Relaxed structures: monolayer GaS on CoSi2(111)

The learned potential PET-MAD placed the sheet on the contact. DFT then relaxed the sheet and the contact's outer planes.

The sheet on a slab of the contact (Co36Ga26S26Si72), relaxed in r2SCAN+rVV10:
160
Lattice="-3.5759 12.3874 0 -8.9398 -9.2905 0 0 0 29.5687" pbc="T T F"
Si -5.96 -6.194 6.909
Si -8.642 -3.613 6.909
Si -5.066 -2.581 6.909
Si -1.49 -1.548 6.909
Si -7.748 0 6.909
Si -4.172 1.032 6.909
Si -0.596 2.065 6.909
Si -10.43 2.581 6.909
Si -6.854 3.613 6.909
Si -3.278 4.645 6.909
Si -5.96 7.226 6.909
Si -2.384 8.258 6.909
Co -8.046 -5.678 7.603
Co -4.47 -4.645 7.603
Co -7.152 -2.065 7.603
Co -3.576 -1.032 7.603
Co 0 0 7.603
Co -9.834 0.516 7.603
Co -6.258 1.548 7.603
Co -2.682 2.581 7.603
Co -8.94 4.129 7.603
Co -5.364 5.161 7.603
Co -1.788 6.194 7.603
Co -4.47 8.774 7.603
Si -7.45 -7.742 8.443
Si -6.556 -4.129 8.443
Si -2.98 -3.097 8.443
Si -9.238 -1.548 8.443
Si -5.662 -0.516 8.443
Si -2.086 0.516 8.443
Si -8.344 2.065 8.443
Si -4.768 3.097 8.443
Si -1.192 4.129 8.443
Si -7.45 5.677 8.443
Si -3.874 6.71 8.443
Si -2.98 10.323 8.443
Si -8.046 -5.678 9.901
Si -4.47 -4.645 9.901
Si -7.152 -2.065 9.901
Si -3.576 -1.032 9.901
Si 0 0 9.901
Si -9.834 0.516 9.901
Si -6.258 1.548 9.901
Si -2.682 2.581 9.901
Si -8.94 4.129 9.901
Si -5.364 5.161 9.901
Si -1.788 6.194 9.901
Si -4.47 8.774 9.901
Co -7.45 -7.742 10.745
Co -6.556 -4.129 10.745
Co -2.98 -3.097 10.745
Co -9.238 -1.548 10.745
Co -5.662 -0.516 10.745
Co -2.086 0.516 10.745
Co -8.344 2.065 10.745
Co -4.768 3.097 10.745
Co -1.192 4.129 10.745
Co -7.45 5.677 10.745
Co -3.874 6.71 10.745
Co -2.98 10.323 10.745
Si -5.96 -6.194 11.591
Si -8.642 -3.613 11.591
Si -5.066 -2.581 11.591
Si -1.49 -1.548 11.591
Si -7.748 0 11.591
Si -4.172 1.032 11.591
Si -0.596 2.065 11.591
Si -10.43 2.581 11.591
Si -6.854 3.613 11.591
Si -3.278 4.645 11.591
Si -5.96 7.226 11.591
Si -2.384 8.258 11.591
Si -6.559 -4.128 13.047
Si -2.978 -3.096 13.047
Si -9.243 -1.546 13.046
Si -5.666 -0.521 13.048
Si -2.083 0.516 13.049
Si -11.915 1.035 13.046
Si -8.344 2.058 13.046
Si -4.771 3.093 13.049
Si -1.196 4.133 13.049
Si -11.022 4.645 13.048
Si -7.45 5.676 13.047
Si -3.876 6.715 13.047
Co -9.532 -7.222 13.887
Co -5.957 -6.192 13.886
Co -8.647 -3.611 13.886
Co -5.067 -2.586 13.887
Co -7.75 -0.007 13.887
Co -4.172 1.026 13.887
Co -10.422 2.582 13.887
Co -6.855 3.609 13.886
Co -3.285 4.648 13.886
Co -5.963 7.229 13.887
Co -2.388 8.264 13.887
Co -5.061 10.841 13.886
Si -8.039 -5.674 14.577
Si -4.47 -4.646 14.588
Si -7.154 -2.068 14.587
Si -3.577 -1.041 14.575
Si -9.833 0.516 14.592
Si -6.265 1.544 14.577
Si -2.683 2.582 14.567
Si -12.508 3.094 14.576
Si -8.937 4.131 14.586
Si -5.372 5.167 14.576
Si -1.791 6.202 14.577
Si -4.471 8.775 14.587
S -7.928 -4.663 17.977
S -9.712 -1.566 17.956
S -6.14 -1.555 17.97
S -2.57 -1.564 17.98
S -11.514 1.529 17.961
S -7.933 1.541 17.961
S -4.355 1.539 17.985
S -0.784 1.53 17.984
S -9.727 4.629 17.973
S -6.14 4.631 17.981
S -2.561 4.626 17.982
S -7.931 7.727 17.977
S -4.351 7.719 17.97
Ga -9.715 -3.624 19.047
Ga -6.144 -3.621 19.044
Ga -7.933 -0.524 19.035
Ga -9.726 2.56 19.037
Ga -7.935 5.658 19.046
Ga -6.136 8.757 19.046
Ga -2.56 8.755 19.034
Ga -7.936 -6.727 19.055
Ga -4.355 -0.526 19.055
Ga -0.779 -0.536 19.053
Ga -6.148 2.564 19.053
Ga -2.566 2.565 19.063
Ga -4.348 5.659 19.055
Ga -7.932 -6.728 21.49
Ga -9.716 -3.626 21.484
Ga -6.144 -3.626 21.482
Ga -7.933 -0.528 21.473
Ga -4.358 -0.53 21.49
Ga -0.78 -0.536 21.488
Ga -9.722 2.563 21.476
Ga -6.146 2.567 21.489
Ga -2.567 2.565 21.497
Ga -7.933 5.661 21.483
Ga -4.351 5.663 21.49
Ga -6.141 8.757 21.483
Ga -2.564 8.757 21.473
S -7.929 -4.66 22.558
S -9.717 -1.561 22.554
S -6.149 -1.562 22.556
S -2.57 -1.567 22.56
S -11.506 1.528 22.555
S -7.936 1.533 22.555
S -4.359 1.535 22.566
S -0.779 1.528 22.566
S -9.719 4.625 22.557
S -6.143 4.633 22.559
S -2.562 4.633 22.564
S -7.932 7.727 22.555
S -4.351 7.729 22.556

The sheet on a slab of the contact (Co48Ga26S26Si96), relaxed in r2SCAN+rVV10:
196
Lattice="-3.5759 12.3874 0 -8.9398 -9.2905 0 0 0 32.658" pbc="T T F"
Si -7.45 -7.742 7.058
Si -6.556 -4.129 7.058
Si -2.98 -3.097 7.058
Si -9.238 -1.548 7.058
Si -5.662 -0.516 7.058
Si -2.086 0.516 7.058
Si -8.344 2.065 7.058
Si -4.768 3.097 7.058
Si -1.192 4.129 7.058
Si -7.45 5.677 7.058
Si -3.874 6.71 7.058
Si -2.98 10.323 7.058
Co -5.96 -6.194 7.73
Co -8.642 -3.613 7.73
Co -5.066 -2.581 7.73
Co -1.49 -1.548 7.73
Co -7.748 0 7.73
Co -4.172 1.032 7.73
Co -0.596 2.065 7.73
Co -10.43 2.581 7.73
Co -6.854 3.613 7.73
Co -3.278 4.645 7.73
Co -5.96 7.226 7.73
Co -2.384 8.258 7.73
Si -8.046 -5.678 8.508
Si -4.47 -4.645 8.508
Si -7.152 -2.065 8.508
Si -3.576 -1.032 8.508
Si 0 0 8.508
Si -9.834 0.516 8.508
Si -6.258 1.548 8.508
Si -2.682 2.581 8.508
Si -8.94 4.129 8.508
Si -5.364 5.161 8.508
Si -1.788 6.194 8.508
Si -4.47 8.774 8.508
Si -5.96 -6.194 10.02
Si -8.642 -3.613 10.02
Si -5.066 -2.581 10.02
Si -1.49 -1.548 10.02
Si -7.748 0 10.02
Si -4.172 1.032 10.02
Si -0.596 2.065 10.02
Si -10.43 2.581 10.02
Si -6.854 3.613 10.02
Si -3.278 4.645 10.02
Si -5.96 7.226 10.02
Si -2.384 8.258 10.02
Co -8.046 -5.678 10.808
Co -4.47 -4.645 10.808
Co -7.152 -2.065 10.808
Co -3.576 -1.032 10.808
Co 0 0 10.808
Co -9.834 0.516 10.808
Co -6.258 1.548 10.808
Co -2.682 2.581 10.808
Co -8.94 4.129 10.808
Co -5.364 5.161 10.808
Co -1.788 6.194 10.808
Co -4.47 8.774 10.808
Si -7.45 -7.742 11.557
Si -6.556 -4.129 11.557
Si -2.98 -3.097 11.557
Si -9.238 -1.548 11.557
Si -5.662 -0.516 11.557
Si -2.086 0.516 11.557
Si -8.344 2.065 11.557
Si -4.768 3.097 11.557
Si -1.192 4.129 11.557
Si -7.45 5.677 11.557
Si -3.874 6.71 11.557
Si -2.98 10.323 11.557
Si -8.046 -5.678 13.112
Si -4.47 -4.645 13.112
Si -7.152 -2.065 13.112
Si -3.576 -1.032 13.112
Si 0 0 13.112
Si -9.834 0.516 13.112
Si -6.258 1.548 13.112
Si -2.682 2.581 13.112
Si -8.94 4.129 13.112
Si -5.364 5.161 13.112
Si -1.788 6.194 13.112
Si -4.47 8.774 13.112
Co -7.45 -7.742 13.86
Co -6.556 -4.129 13.86
Co -2.98 -3.097 13.86
Co -9.238 -1.548 13.86
Co -5.662 -0.516 13.86
Co -2.086 0.516 13.86
Co -8.344 2.065 13.86
Co -4.768 3.097 13.86
Co -1.192 4.129 13.86
Co -7.45 5.677 13.86
Co -3.874 6.71 13.86
Co -2.98 10.323 13.86
Si -5.96 -6.194 14.647
Si -8.642 -3.613 14.647
Si -5.066 -2.581 14.647
Si -1.49 -1.548 14.647
Si -7.748 0 14.647
Si -4.172 1.032 14.647
Si -0.596 2.065 14.647
Si -10.43 2.581 14.647
Si -6.854 3.613 14.647
Si -3.278 4.645 14.647
Si -5.96 7.226 14.647
Si -2.384 8.258 14.647
Si -6.559 -4.128 16.162
Si -9.242 -1.546 16.16
Si -5.665 -0.521 16.162
Si -2.082 0.515 16.164
Si -11.914 1.034 16.16
Si -8.344 2.058 16.16
Si -4.771 3.093 16.163
Si -1.195 4.133 16.163
Si -11.022 4.645 16.162
Si -7.45 5.675 16.163
Si -3.875 6.714 16.162
Si -6.554 9.291 16.163
Co -9.532 -7.222 16.935
Co -5.958 -6.191 16.934
Co -8.646 -3.61 16.935
Co -5.065 -2.586 16.935
Co -7.75 -0.007 16.936
Co -4.172 1.026 16.935
Co -10.423 2.582 16.936
Co -6.856 3.609 16.934
Co -3.285 4.648 16.935
Co -5.963 7.227 16.934
Co -2.387 8.262 16.936
Co -5.06 10.839 16.934
Si -8.041 -5.674 17.607
Si -4.47 -4.647 17.618
Si -7.153 -2.067 17.616
Si -3.576 -1.04 17.606
Si -9.833 0.515 17.622
Si -6.264 1.544 17.609
Si -2.683 2.582 17.599
Si -12.509 3.094 17.607
Si -8.939 4.13 17.616
Si -5.37 5.165 17.608
Si -1.789 6.2 17.611
Si -4.47 8.774 17.616
S -7.927 -4.661 20.946
S -9.71 -1.562 20.925
S -2.571 -1.558 20.95
S -6.14 -1.55 20.939
S -11.514 1.531 20.929
S -7.932 1.545 20.929
S -9.726 4.631 20.942
S -6.138 4.636 20.948
S -7.93 7.731 20.943
S -4.349 7.724 20.938
S -4.353 1.545 20.957
S -0.784 1.532 20.958
S -2.557 4.628 20.954
Ga -7.935 -6.724 22.026
Ga -9.713 -3.618 22.018
Ga -6.143 -3.615 22.013
Ga -7.933 -0.519 22.006
Ga -4.355 -0.521 22.027
Ga -0.776 -0.534 22.024
Ga -9.726 2.561 22.008
Ga -6.148 2.569 22.022
Ga -2.565 2.569 22.039
Ga -7.934 5.661 22.014
Ga -4.346 5.663 22.023
Ga -6.134 8.761 22.014
Ga -2.558 8.759 22.005
Ga -7.931 -0.523 24.446
Ga -9.722 2.566 24.447
Ga -2.562 8.761 24.445
Ga -7.93 -6.724 24.461
Ga -9.713 -3.622 24.455
Ga -6.142 -3.622 24.452
Ga -4.357 -0.525 24.462
Ga -0.779 -0.533 24.46
Ga -6.145 2.572 24.459
Ga -2.565 2.569 24.472
Ga -7.931 5.665 24.452
Ga -4.349 5.667 24.459
Ga -6.14 8.761 24.453
S -7.926 -4.657 25.529
S -9.715 -1.557 25.527
S -6.147 -1.558 25.528
S -2.569 -1.564 25.532
S -11.505 1.531 25.529
S -7.934 1.538 25.528
S -4.359 1.539 25.539
S -0.776 1.531 25.539
S -9.716 4.629 25.527
S -6.142 4.638 25.53
S -2.56 4.638 25.537
S -7.93 7.73 25.524
S -4.35 7.733 25.527
